Relaxed surfaces of Bi3SbTe6 (R-3m)

Miller indices refer to the conventional cell with roughly a = 8.9 Å, c = 33.0 Å. A slab's termination, or an adsorbate's site, needn't be the most stable one. Unless it was free, the lattice is the bulk crystal's, which may come from another functional.

A (0001) slab with H added as an adsorbate (Bi6HSb2Te12), relaxed in RPBE with the first 12 atoms held:
21
Lattice="8.7489 0 0 -4.3744 7.5768 0 0 0 22.1262" pbc="T T F"
Te 0 0 5.932
Te 4.374 0.078 5.984
Te 2.255 3.749 5.984
Te 6.494 3.749 5.984
Bi 0 2.514 7.714
Sb 4.374 2.526 7.744
Bi -2.197 6.32 7.714
Bi 2.197 6.32 7.714
Te 2.187 1.263 9.813
Te 6.562 1.263 9.813
Te 0 5.051 9.813
Te 4.374 5.051 9.813
Bi 6.536 3.8 11.826
Bi 4.381 0.005 11.896
Bi 2.233 3.778 11.907
Sb 4.387 7.521 11.864
Te 4.431 2.538 13.649
Te -2.234 6.283 13.588
Te 2.263 6.339 13.618
Te 0.191 2.342 13.83
H 1.55 1.513 14.483

A (0001) slab with H added as an adsorbate (Bi6HSb2Te12, net moment 1 μB), relaxed in RPBE with the first 12 atoms held:
21
Lattice="8.7489 0 0 -4.3744 7.5768 0 0 0 22.1262" pbc="T T F"
Te 0 0 5.932
Te 4.374 0.078 5.984
Te 2.255 3.749 5.984
Te 6.494 3.749 5.984
Bi 0 2.514 7.714
Sb 4.374 2.526 7.744
Bi -2.197 6.32 7.714
Bi 2.197 6.32 7.714
Te 2.187 1.263 9.813
Te 6.562 1.263 9.813
Te 0 5.051 9.813
Te 4.374 5.051 9.813
Bi 4.395 0.004 11.879
Bi 2.234 3.773 11.913
Bi 6.542 3.795 11.861
Sb 4.404 7.524 11.894
Te -2.221 6.283 13.601
Te 2.262 6.336 13.626
Te 4.433 2.532 13.654
Te 0.236 2.315 13.884
H 1.557 1.526 14.647

A (0001) slab with H added as an adsorbate (Bi6HSb2Te12, net moment 1 μB), relaxed in RPBE with the first 12 atoms held:
21
Lattice="8.7489 0 0 -4.3744 7.5768 0 0 0 22.1262" pbc="T T F"
Te 0 0 5.932
Te 4.374 0.078 5.984
Te 2.255 3.749 5.984
Te 6.494 3.749 5.984
Bi 0 2.514 7.714
Sb 4.374 2.526 7.744
Bi -2.197 6.32 7.714
Bi 2.197 6.32 7.714
Te 2.187 1.263 9.813
Te 6.562 1.263 9.813
Te 0 5.051 9.813
Te 4.374 5.051 9.813
Sb -0.003 0.021 11.849
Bi 4.368 0.003 11.841
Bi -2.191 3.824 11.929
Bi 2.182 3.83 11.924
Te -0.004 2.47 13.621
Te -2.213 6.409 13.597
Te 2.199 6.41 13.597
Te 4.369 2.837 13.977
H 4.405 4.363 14.755

A (0001) slab with H added as an adsorbate (Bi6HSb2Te12), relaxed in RPBE with the first 12 atoms held:
21
Lattice="8.7489 0 0 -4.3744 7.5768 0 0 0 22.1262" pbc="T T F"
Te 0 0 5.932
Te 4.374 0.078 5.984
Te 2.255 3.749 5.984
Te 6.494 3.749 5.984
Bi 0 2.514 7.714
Sb 4.374 2.526 7.744
Bi -2.197 6.32 7.714
Bi 2.197 6.32 7.714
Te 2.187 1.263 9.813
Te 6.562 1.263 9.813
Te 0 5.051 9.813
Te 4.374 5.051 9.813
Sb -4.3 7.536 11.656
Bi 4.29 0.041 11.772
Bi 6.483 3.842 11.77
Te -2.233 6.341 13.552
Bi 1.855 3.979 13.709
Te -0.473 2.042 13.81
Te 4.406 2.507 13.771
Te 2.371 6.964 13.81
H 1.897 3.952 15.534
